Relaxed structures: In0.5Ga0.5P/In0.5Al0.5As0.125P0.875 on GaAs(001)

Each layer is strained to the substrate's lattice, and an alloy is one quasirandom cell.

A superlattice of the two layers (Al10As3Ga12In26P45), relaxed in r2SCAN:
96
Lattice="7.9917 0 0 0 7.9917 0 0 0 34.1979" pbc="T T T"
Ga 4.002 4.027 0.696
Ga 7.973 4.034 0.657
Ga 3.995 7.945 0.713
In 7.981 7.955 0.735
P 1.985 4.002 1.949
P 5.993 4.099 2.013
P 5.872 7.879 2.139
P 2.11 7.988 2.093
In 2.038 2.047 3.534
In 5.956 2.033 3.497
In 2.027 5.947 3.543
Ga 5.95 5.948 3.494
P 7.865 5.988 4.859
P 7.983 1.991 4.977
P 4.113 5.881 4.979
P 4.009 2.111 5.098
Ga 4.042 4.034 6.444
In 7.951 4.028 6.437
In 7.943 7.948 6.442
In 4.036 7.957 6.441
P 2.107 4.105 7.787
P 5.888 4 7.909
P 1.994 7.88 7.91
P 5.99 0.006 8.033
Ga 2.038 5.951 9.243
In 2.033 2.036 9.252
Ga 5.955 2.043 9.273
Ga 5.964 5.959 9.258
P 0.003 5.875 10.501
P 7.884 2.125 10.609
P 4.002 5.987 10.609
P 4.102 2.001 10.719
In 7.955 7.962 11.928
Ga 4.026 4.03 11.97
Ga 7.953 4.038 11.979
Ga 4.041 7.955 11.966
P 2.007 4.003 13.221
P 2.096 0.005 13.264
P 5.974 4.106 13.343
P 5.905 7.892 13.404
In 2.043 2.01 14.767
In 5.958 2.019 14.797
In 2.033 5.994 14.768
Ga 5.955 5.985 14.786
P 7.893 5.986 16.124
P 0.019 2.019 16.244
P 4.093 6.059 16.246
P 3.986 1.938 16.367
In 0.004 4.041 17.731
Al 4.045 7.962 17.656
In 7.959 7.961 17.684
In 3.995 4.038 17.775
As 2.118 7.866 19.146
P 5.883 7.987 19.108
P 6.009 3.996 19.255
P 1.986 4.105 19.299
In 2.022 1.984 20.672
In 5.961 1.951 20.694
Al 2.025 5.989 20.696
In 5.959 6.035 20.703
P 0.109 6.105 22.062
P 0.003 1.892 22.173
P 3.878 5.989 22.168
P 3.985 1.998 22.26
In 0.037 4.031 23.528
Al 3.963 4.014 23.51
Al 0.038 7.96 23.512
Al 3.959 7.97 23.499
P 5.986 7.888 24.749
P 2.009 0.006 24.87
P 5.876 4.093 24.867
P 2.124 3.987 24.988
In 5.962 1.962 26.241
Al 2.075 6.029 26.213
Al 5.914 6.026 26.198
Al 2.035 1.96 26.254
As 7.988 5.988 27.478
P 0.11 2.004 27.594
P 3.998 6.119 27.602
P 3.888 1.884 27.708
In 0.009 0.002 29.105
In 0.052 3.997 29.127
In 3.959 4.031 29.055
Al 3.997 7.968 29.09
P 5.891 0.006 30.482
P 5.974 3.983 30.532
As 2.106 7.884 30.636
P 2.035 4.093 30.683
In 5.943 1.989 32.042
In 5.957 5.996 32.021
In 2.036 2.027 32.127
Al 2.027 5.948 32.112
P 0.072 5.919 33.43
P 7.954 2.076 33.549
P 3.919 5.988 33.538
P 4.026 1.988 33.672
